Relaxed structures from a DFT study of BCl3 adsorbed on bare AlN(10-10)

They can include metastable forms and reference structures, such as a clean host or a free molecule. Learned potentials proposed many of the starting structures, and made any amorphous part.

A slab (Al48BCl3N48), relaxed in r2SCAN+rVV10 with the first 48 atoms held:
100
Lattice="10.556 0 0 -4.6852 8.7729 0 0 0 30" pbc="T T F"
N 8.3 0.931 5.001
N 0.482 2.393 5
N 3.22 3.856 5
N 5.958 5.318 5
N -1.861 6.78 5
N 0.877 8.242 5
Al 1.306 0.851 5.201
Al 4.044 2.313 5.201
Al 6.782 3.775 5.202
Al -1.037 5.237 5.201
Al 1.701 6.699 5.201
Al 4.439 8.161 5.201
Al 6.656 0.716 5.763
N 3.024 0.928 5.84
Al -1.162 2.178 5.763
N 5.762 2.39 5.841
Al 1.576 3.64 5.763
N -2.057 3.853 5.841
Al 4.313 5.102 5.763
N 0.681 5.315 5.84
Al -3.505 6.564 5.763
N 3.419 6.777 5.84
Al -0.767 8.026 5.763
N -4.399 8.239 5.84
N 6.92 0.221 7.64
N -0.898 1.683 7.64
N 1.84 3.146 7.64
N 4.577 4.608 7.64
N -3.241 6.07 7.64
N -0.503 7.532 7.64
Al -0.009 0.019 7.68
Al 2.728 1.482 7.68
Al 5.466 2.944 7.681
Al -2.352 4.406 7.681
Al 0.386 5.868 7.68
Al 3.123 7.33 7.68
Al 5.277 0.003 8.512
N 1.644 0.218 8.535
Al 8.015 1.465 8.512
N 4.381 1.681 8.535
Al 0.197 2.927 8.512
N 7.119 3.143 8.536
Al 2.934 4.389 8.512
N -0.699 4.605 8.535
Al 5.673 5.851 8.512
N 2.038 6.067 8.535
Al -2.146 7.314 8.512
N 4.777 7.529 8.535
Al 1.365 0.736 10.339
N 8.284 0.949 10.306
Al 4.112 2.2 10.349
N 0.476 2.412 10.304
Al 6.843 3.657 10.347
N 3.194 3.873 10.341
Al -0.979 5.132 10.326
N 5.948 5.332 10.327
Al 1.764 6.586 10.344
N -1.861 6.804 10.317
Al 4.495 8.047 10.34
N 0.871 8.264 10.344
Al 6.663 0.756 11.22
N 3.006 0.966 11.216
Al -1.178 2.208 11.154
N 5.757 2.413 11.221
Al 1.541 3.637 11.216
N -2.049 3.894 11.22
Al 4.29 5.136 11.186
N 0.655 5.316 11.227
Al -3.514 6.603 11.175
N 3.398 6.802 11.221
Al -0.795 8.074 11.19
N 6.147 8.251 11.187
N 9.659 1.663 12.888
Al 8.168 4.355 13.035
N 4.585 4.568 13.023
Al 0.459 5.876 13.009
N -3.198 6.051 13.001
N -0.5 7.496 13.026
Al 5.866 8.756 13.038
N 6.968 0.224 13.082
Al 2.744 1.451 13.091
Al 5.507 2.895 13.1
N 1.797 3.119 13.088
Al 3.152 7.309 13.106
Al 5.632 5.947 13.643
Al 5.231 0.116 13.666
Al 2.871 4.489 13.674
N 1.624 0.23 13.828
Al 8.057 1.582 13.842
Al -2.222 7.442 13.762
N 4.811 7.487 13.824
N 4.393 1.653 13.851
Al 0.15 2.76 13.904
N 7.147 3.131 13.852
N 2.044 6.044 13.854
N -0.664 4.551 14.005
B -0.61 5.042 15.305
Cl 9.561 1.808 15.75
Cl -1.724 6.422 15.893
Cl 0.523 4.598 16.576

A slab (Al48BCl3N48), relaxed in r2SCAN+rVV10 with the first 48 atoms held:
100
Lattice="10.556 0 0 -4.6852 8.7729 0 0 0 30" pbc="T T F"
N 8.3 0.931 5.001
N 0.482 2.393 5
N 3.22 3.856 5
N 5.958 5.318 5
N -1.861 6.78 5
N 0.877 8.242 5
Al 1.306 0.851 5.201
Al 4.044 2.313 5.201
Al 6.782 3.775 5.202
Al -1.037 5.237 5.201
Al 1.701 6.699 5.201
Al 4.439 8.161 5.201
Al 6.656 0.716 5.763
N 3.024 0.928 5.84
Al -1.162 2.178 5.763
N 5.762 2.39 5.841
Al 1.576 3.64 5.763
N -2.057 3.853 5.841
Al 4.313 5.102 5.763
N 0.681 5.315 5.84
Al -3.505 6.564 5.763
N 3.419 6.777 5.84
Al -0.767 8.026 5.763
N -4.399 8.239 5.84
N 6.92 0.221 7.64
N -0.898 1.683 7.64
N 1.84 3.146 7.64
N 4.577 4.608 7.64
N -3.241 6.07 7.64
N -0.503 7.532 7.64
Al -0.009 0.019 7.68
Al 2.728 1.482 7.68
Al 5.466 2.944 7.681
Al -2.352 4.406 7.681
Al 0.386 5.868 7.68
Al 3.123 7.33 7.68
Al 5.277 0.003 8.512
N 1.644 0.218 8.535
Al 8.015 1.465 8.512
N 4.381 1.681 8.535
Al 0.197 2.927 8.512
N 7.119 3.143 8.536
Al 2.934 4.389 8.512
N -0.699 4.605 8.535
Al 5.673 5.851 8.512
N 2.038 6.067 8.535
Al -2.146 7.314 8.512
N 4.777 7.529 8.535
Al 1.374 0.738 10.349
N 8.294 0.95 10.304
Al 4.105 2.195 10.346
N 0.457 2.411 10.341
Al 6.839 3.67 10.327
N 3.21 3.87 10.327
Al -0.974 5.124 10.344
N 5.957 5.342 10.318
Al 1.757 6.585 10.34
N -1.867 6.802 10.344
Al 4.498 8.047 10.338
N 0.861 8.26 10.306
Al 6.64 0.746 11.154
N 3.019 0.951 11.22
Al 9.359 2.175 11.215
N 5.768 2.432 11.219
Al 1.552 3.674 11.186
N 8.473 3.854 11.228
Al 4.304 5.141 11.174
N 0.66 5.34 11.222
Al 7.023 6.612 11.19
N 3.409 6.789 11.187
Al -0.76 8.067 11.221
N -4.417 8.277 11.216
N 6.921 0.201 12.889
Al 5.43 2.893 13.035
N 1.847 3.106 13.024
Al -2.28 4.414 13.009
N 4.62 4.589 13.001
N 7.318 6.034 13.026
Al 3.128 7.294 13.039
Al 2.769 1.433 13.099
N 9.615 1.657 13.088
Al 0.415 5.847 13.107
N -0.455 7.535 13.082
Al -4.679 8.762 13.091
Al 2.894 4.485 13.643
Al 0.132 3.027 13.674
Al -2.191 7.426 13.666
Al 5.319 0.12 13.843
N 2.073 6.025 13.824
Al 5.596 5.981 13.762
N 4.757 7.541 13.828
N 1.654 0.191 13.85
Al 7.968 1.298 13.903
N 4.409 1.669 13.852
N -0.694 4.582 13.854
N 7.154 3.088 14.005
B 7.208 3.578 15.305
Cl 6.812 0.342 15.751
Cl 6.097 4.96 15.893
Cl 8.34 3.129 16.575

A slab (Al48BCl3N48), relaxed in r2SCAN+rVV10 with the first 48 atoms held:
100
Lattice="10.556 0 0 -4.6852 8.7729 0 0 0 30" pbc="T T F"
N 8.3 0.931 5.001
N 0.482 2.393 5
N 3.22 3.856 5
N 5.958 5.318 5
N -1.861 6.78 5
N 0.877 8.242 5
Al 1.306 0.851 5.201
Al 4.044 2.313 5.201
Al 6.782 3.775 5.202
Al -1.037 5.237 5.201
Al 1.701 6.699 5.201
Al 4.439 8.161 5.201
Al 6.656 0.716 5.763
N 3.024 0.928 5.84
Al -1.162 2.178 5.763
N 5.762 2.39 5.841
Al 1.576 3.64 5.763
N -2.057 3.853 5.841
Al 4.313 5.102 5.763
N 0.681 5.315 5.84
Al -3.505 6.564 5.763
N 3.419 6.777 5.84
Al -0.767 8.026 5.763
N -4.399 8.239 5.84
N 6.92 0.221 7.64
N -0.898 1.683 7.64
N 1.84 3.146 7.64
N 4.577 4.608 7.64
N -3.241 6.07 7.64
N -0.503 7.532 7.64
Al -0.009 0.019 7.68
Al 2.728 1.482 7.68
Al 5.466 2.944 7.681
Al -2.352 4.406 7.681
Al 0.386 5.868 7.68
Al 3.123 7.33 7.68
Al 5.277 0.003 8.512
N 1.644 0.218 8.535
Al 8.015 1.465 8.512
N 4.381 1.681 8.535
Al 0.197 2.927 8.512
N 7.119 3.143 8.536
Al 2.934 4.389 8.512
N -0.699 4.605 8.535
Al 5.673 5.851 8.512
N 2.038 6.067 8.535
Al -2.146 7.314 8.512
N 4.777 7.529 8.535
Al 1.371 0.732 10.346
N 8.289 0.947 10.32
Al 4.107 2.198 10.347
N 0.475 2.412 10.32
Al 6.84 3.662 10.343
N 3.214 3.877 10.325
Al -0.975 5.125 10.343
N 5.95 5.338 10.324
Al 1.762 6.583 10.347
N -1.873 6.797 10.324
Al 4.501 8.042 10.346
N 0.862 8.259 10.325
Al 6.634 0.75 11.172
N 3.014 0.953 11.218
Al -1.18 2.21 11.166
N 5.75 2.417 11.222
Al 1.559 3.677 11.172
N -2.068 3.875 11.208
Al 4.303 5.14 11.186
N 0.665 5.339 11.222
Al -3.524 6.599 11.192
N 3.404 6.799 11.217
Al -0.793 8.056 11.186
N -4.412 8.263 11.212
N 6.927 0.196 13.009
N -0.885 1.659 13
N 1.857 3.126 13.009
N 4.599 4.593 13.029
N -3.23 6.049 13.026
N -0.503 7.506 13.03
Al 2.745 1.447 13.091
Al 5.488 2.915 13.1
Al -2.333 4.37 13.067
Al 0.398 5.833 13.1
Al 3.143 7.297 13.091
Al -4.676 8.757 13.083
Al 5.21 0.12 13.645
Al 7.959 1.572 13.638
Al 0.139 3.034 13.638
Al 2.874 4.51 13.645
Al 5.616 5.975 13.714
Al -2.217 7.429 13.714
N 1.645 0.214 13.853
N 4.392 1.666 13.865
N 7.145 3.12 13.861
N -0.694 4.571 13.861
N 2.046 6.05 13.864
N 4.779 7.526 13.853
Cl 6.063 5.206 16.226
Cl -1.827 6.628 16.226
B -2.745 5.14 16.478
Cl -2.023 3.786 17.245

A slab (Al48BCl3N48), relaxed in r2SCAN+rVV10 with the first 48 atoms held:
100
Lattice="10.556 0 0 -4.6852 8.7729 0 0 0 30" pbc="T T F"
N 8.3 0.931 5.001
N 0.482 2.393 5
N 3.22 3.856 5
N 5.958 5.318 5
N -1.861 6.78 5
N 0.877 8.242 5
Al 1.306 0.851 5.201
Al 4.044 2.313 5.201
Al 6.782 3.775 5.202
Al -1.037 5.237 5.201
Al 1.701 6.699 5.201
Al 4.439 8.161 5.201
Al 6.656 0.716 5.763
N 3.024 0.928 5.84
Al -1.162 2.178 5.763
N 5.762 2.39 5.841
Al 1.576 3.64 5.763
N -2.057 3.853 5.841
Al 4.313 5.102 5.763
N 0.681 5.315 5.84
Al -3.505 6.564 5.763
N 3.419 6.777 5.84
Al -0.767 8.026 5.763
N -4.399 8.239 5.84
N 6.92 0.221 7.64
N -0.898 1.683 7.64
N 1.84 3.146 7.64
N 4.577 4.608 7.64
N -3.241 6.07 7.64
N -0.503 7.532 7.64
Al -0.009 0.019 7.68
Al 2.728 1.482 7.68
Al 5.466 2.944 7.681
Al -2.352 4.406 7.681
Al 0.386 5.868 7.68
Al 3.123 7.33 7.68
Al 5.277 0.003 8.512
N 1.644 0.218 8.535
Al 8.015 1.465 8.512
N 4.381 1.681 8.535
Al 0.197 2.927 8.512
N 7.119 3.143 8.536
Al 2.934 4.389 8.512
N -0.699 4.605 8.535
Al 5.673 5.851 8.512
N 2.038 6.067 8.535
Al -2.146 7.314 8.512
N 4.777 7.529 8.535
Al 1.368 0.731 10.346
N 8.285 0.948 10.325
Al 4.108 2.194 10.346
N 0.47 2.409 10.32
Al 6.845 3.66 10.348
N 3.213 3.874 10.32
Al -0.978 5.124 10.342
N 5.952 5.339 10.325
Al 1.762 6.587 10.342
N -1.868 6.8 10.324
Al 4.5 8.045 10.347
N 0.864 8.259 10.324
Al 6.63 0.745 11.186
N 3.011 0.952 11.211
Al 9.372 2.212 11.172
N 5.752 2.415 11.217
Al 1.558 3.673 11.166
N -2.068 3.879 11.222
Al 4.297 5.139 11.171
N 0.669 5.337 11.208
Al -3.515 6.602 11.186
N 3.403 6.801 11.221
Al -0.786 8.061 11.192
N 6.142 8.261 11.217
N 6.92 0.195 13.03
N 9.665 1.658 13.008
N 1.853 3.12 12.999
N 4.594 4.588 13.008
N -3.219 6.055 13.03
N -0.492 7.511 13.026
Al 2.747 1.446 13.082
Al 5.483 2.909 13.091
Al -2.33 4.377 13.099
Al 0.405 5.832 13.065
Al 3.135 7.295 13.099
Al -4.675 8.759 13.091
Al 7.948 1.582 13.645
Al 0.141 3.033 13.637
Al 2.877 4.495 13.637
Al 5.612 5.972 13.645
Al 5.206 0.117 13.716
Al -2.201 7.437 13.716
N 1.646 0.215 13.853
N 4.383 1.676 13.853
N 7.13 3.127 13.864
N -0.673 4.581 13.86
N 2.044 6.032 13.859
N 4.783 7.512 13.864
Cl -1.752 6.66 16.219
Cl 0.912 8.082 16.219
B -0.004 6.591 16.466
Cl 0.719 5.238 17.233

A slab (Al48BCl3N48), relaxed in r2SCAN+rVV10 with the first 48 atoms held:
100
Lattice="10.556 0 0 -4.6852 8.7729 0 0 0 30" pbc="T T F"
N 8.3 0.931 5.001
N 0.482 2.393 5
N 3.22 3.856 5
N 5.958 5.318 5
N -1.861 6.78 5
N 0.877 8.242 5
Al 1.306 0.851 5.201
Al 4.044 2.313 5.201
Al 6.782 3.775 5.202
Al -1.037 5.237 5.201
Al 1.701 6.699 5.201
Al 4.439 8.161 5.201
Al 6.656 0.716 5.763
N 3.024 0.928 5.84
Al -1.162 2.178 5.763
N 5.762 2.39 5.841
Al 1.576 3.64 5.763
N -2.057 3.853 5.841
Al 4.313 5.102 5.763
N 0.681 5.315 5.84
Al -3.505 6.564 5.763
N 3.419 6.777 5.84
Al -0.767 8.026 5.763
N -4.399 8.239 5.84
N 6.92 0.221 7.64
N -0.898 1.683 7.64
N 1.84 3.146 7.64
N 4.577 4.608 7.64
N -3.241 6.07 7.64
N -0.503 7.532 7.64
Al -0.009 0.019 7.68
Al 2.728 1.482 7.68
Al 5.466 2.944 7.681
Al -2.352 4.406 7.681
Al 0.386 5.868 7.68
Al 3.123 7.33 7.68
Al 5.277 0.003 8.512
N 1.644 0.218 8.535
Al 8.015 1.465 8.512
N 4.381 1.681 8.535
Al 0.197 2.927 8.512
N 7.119 3.143 8.536
Al 2.934 4.389 8.512
N -0.699 4.605 8.535
Al 5.673 5.851 8.512
N 2.038 6.067 8.535
Al -2.146 7.314 8.512
N 4.777 7.529 8.535
Al 1.369 0.733 10.345
N 8.29 0.948 10.321
Al 4.105 2.196 10.346
N 0.474 2.412 10.321
Al 6.843 3.661 10.347
N 3.213 3.875 10.324
Al -0.976 5.123 10.346
N 5.949 5.337 10.323
Al 1.763 6.583 10.346
N -1.872 6.797 10.323
Al 4.502 8.043 10.345
N 0.864 8.259 10.324
Al 6.636 0.75 11.172
N 3.012 0.952 11.218
Al -1.182 2.214 11.17
N 5.748 2.414 11.219
Al 1.558 3.676 11.172
N -2.07 3.878 11.218
Al 4.3 5.139 11.181
N 0.669 5.339 11.219
Al -3.522 6.597 11.188
N 3.406 6.8 11.218
Al -0.79 8.058 11.181
N -4.411 8.261 11.21
N 6.93 0.196 13.01
N -0.885 1.659 13.003
N 1.855 3.123 13.01
N 4.593 4.588 13.022
N -3.23 6.051 13.023
N -0.495 7.507 13.022
Al 2.741 1.444 13.094
Al 5.484 2.91 13.094
Al -2.335 4.374 13.095
Al 0.403 5.834 13.094
Al 3.147 7.298 13.093
Al -4.676 8.757 13.077
Al 5.213 0.121 13.645
Al 7.956 1.577 13.64
Al 0.137 3.039 13.64
Al 2.872 4.508 13.645
Al 5.613 5.965 13.695
Al -2.207 7.426 13.695
N 1.643 0.205 13.857
N 4.388 1.663 13.865
N 7.132 3.117 13.858
N -0.685 4.58 13.858
N 2.049 6.051 13.865
N 4.788 7.522 13.857
Cl 5.987 5.377 16.29
Cl -1.925 6.787 16.289
B -3.653 6.843 16.652
Cl -4.372 8.192 17.419
